Relaxed structures from a DFT study of an adlayer of SiH3 on Si-terminated TaSi2(10-12)

They can include metastable forms and reference structures, such as a clean host or a free molecule. Learned potentials proposed many of the starting structures, and made any amorphous part.

A slab (H42Si74Ta27), relaxed in rev-vdW-DF2 with the first 45 atoms held:
143
Lattice="14.3049 0 0 -4.6427 10.6756 0 0 0 25" pbc="T T F"
Si 10.787 1.638 6
Si 6.519 2.264 6.038
Si -0.298 5.197 6
Si 9.74 5.822 6.038
Si 2.923 8.755 6
Si -1.344 9.381 6.038
Si 13.721 0.529 6.488
Si 2.636 4.087 6.488
Si 5.857 7.646 6.488
Ta 8.317 0.564 6.88
Si 4.068 1.101 6.86
Ta 11.538 4.123 6.88
Si 7.289 4.66 6.86
Ta 0.454 7.681 6.88
Si 10.509 8.218 6.86
Ta 0.257 3.004 7.31
Ta 3.478 6.563 7.31
Ta 6.698 10.121 7.31
Ta 1.67 0.107 7.74
Ta 4.891 3.665 7.74
Ta 8.112 7.224 7.74
Si 9.069 3.049 7.759
Si -2.015 6.607 7.759
Si 1.205 10.166 7.759
Si 12.182 1.921 8.132
Si 1.098 5.48 8.132
Si 4.319 9.038 8.132
Si 6.761 2.045 8.581
Si 2.493 2.671 8.62
Si 9.981 5.604 8.581
Si 5.714 6.229 8.62
Si -1.103 9.162 8.581
Si 8.935 9.788 8.62
Si 9.695 0.936 9.069
Si -1.389 4.494 9.069
Si 1.831 8.053 9.069
Si 0.042 1.508 9.442
Si 3.263 5.067 9.442
Si 6.483 8.625 9.442
Ta 4.291 0.971 9.461
Ta 7.512 4.53 9.461
Ta 10.733 8.088 9.461
Ta 10.536 3.411 9.891
Ta -0.548 6.97 9.891
Ta 2.672 10.528 9.891
Ta 11.948 0.522 10.344
Si 5.079 3.435 10.335
Ta 0.88 4.075 10.328
Si 8.23 7.015 10.316
Ta 4.083 7.63 10.277
Si -2.834 10.588 10.34
Si 8.175 2.307 10.678
Si 11.403 5.877 10.659
Si 0.312 9.439 10.711
Si 2.767 2.479 11.147
Si 1.697 6.652 11.144
Si 12.776 3.075 11.159
Si 4.926 10.191 11.198
Si 5.91 5.982 11.273
Si 9.136 9.551 11.287
Si 8.899 4.851 11.597
Si 5.64 1.312 11.72
Si -2.159 8.49 11.705
Ta 3.471 4.99 11.951
Ta 0.242 1.378 12.098
Si 10.305 1.946 12.148
Ta 6.681 8.51 12.078
Si -0.69 5.442 12.156
Si 2.466 9.045 12.249
Ta 6.608 3.704 12.437
Ta 9.743 7.272 12.407
Ta 3.293 0.256 12.45
Ta 7.884 0.909 12.785
Ta 11.168 4.506 12.809
Ta 0.107 7.966 12.811
Si 4.234 7.392 12.872
Si 12.18 0.424 12.967
Si 1.193 3.927 12.97
Si 7.34 6.184 13.301
Si 4.083 2.861 13.352
Si -3.673 9.733 13.359
Si -2.22 6.818 13.465
Si 1.94 6.277 13.704
Si -1.046 3.262 13.795
H 0.187 1.294 13.927
Si 8.925 3.29 13.85
Si 4.511 9.507 13.905
Si 0.932 10.298 13.886
Si 1.915 1.77 14.013
H 9.799 7.5 14.226
H 2.932 0.293 14.266
H 6.388 3.733 14.319
Si 9.564 5.7 14.454
Si 7.563 8.769 14.523
Si 6.619 2.057 14.625
H 11.201 4.849 14.628
H 8.716 9.749 14.574
H 5.117 1.733 14.831
H 4.832 5.445 14.796
H 0.203 8.04 14.787
Si 11.384 1.078 15.106
H 11.25 2.572 15.064
H 9.954 0.671 15.157
Si 6.082 6.112 15.265
Si -1.119 7.346 15.359
H 1.557 1.733 15.461
H 8.027 7.684 15.474
H 6.667 9.52 15.48
Si 3.714 3.22 15.763
H 5.682 7.457 15.771
Si -3.817 9.774 15.783
H 9.654 5.996 15.916
H 2.409 8.079 15.87
H 6.932 2.385 16.045
H 2.559 4.148 15.959
H -0.62 6.097 15.981
Si 2.398 6.593 16.002
Si -0.617 3.334 16.168
H 10.116 8.403 16.249
H 14.129 0.074 16.294
H 12.136 0.756 16.35
Si 9.089 3.238 16.325
Si 0.65 10.317 16.306
H 4.948 3.796 16.366
H 0.531 4.254 16.395
H 6.689 5.366 16.402
H -1.566 8.331 16.367
Si 4.391 9.506 16.387
H 3.43 1.978 16.533
H -2.54 10.15 16.456
H -0.81 10.551 16.459
H 10.399 3.883 16.64
H 3.69 6.161 16.597
H 3.196 10.385 16.572
H 12.479 3.94 16.803
H 9.109 1.864 16.901
H -0.295 2.06 16.872
H 8.053 4.031 17.047
H 1.33 6.241 16.98
H 0.958 9.05 17.03
H 5.954 0.747 17.058
H 5.526 10.199 17.069
H 4.2 8.272 17.197
